Relaxed crystal structures

CuCoO2 (P63/mmc), relaxed in r2SCAN:
{"group": "P6_3/mmc", "cell": {"a": 2.832, "c": 11.253}, "sites": [["Cu", "2c", "1/3", "2/3", 0.25], ["Co", "2a", 0, 0, 0], ["O", "4f", "1/3", "2/3", 0.0865]]}
